Relaxed structures: P4/nmm HfSiS(001) on Fm-3m Cu(100)

1 cell of HfSiS(001) on 2 of Cu(100), with [010] along [001]; the film is strained by +1.6% and +1.6% in the plane and −0.9% along its normal. The learned potential PET-MAD placed the film on the substrate, for up to three pairs of terminations. DFT then relaxed up to 6 Å on each side of the interface, with the rest of the substrate held and the rest of the film rigid, and the same atoms of each slab alone.

The strained slab of P4/nmm HfSiS(001) alone (4 Hf, 4 S and 4 Si atoms), relaxed in r2SCAN+rVV10:
12
Lattice="2.5239 2.5239 0 -2.5239 2.5239 0 0 0 28" pbc="T T F"
S -0.007 3.777 6.959
Hf -0.007 1.253 7.92
Si -1.269 2.515 10.038
Si 1.255 2.515 10.038
Hf -0.007 3.776 12.172
S -0.007 1.252 13.043
S -0.006 3.776 14.958
Hf -0.005 1.252 15.828
Si -1.268 2.515 17.945
Si 1.256 2.516 17.944
Hf -0.006 3.777 20.054
S -0.007 1.252 21.01
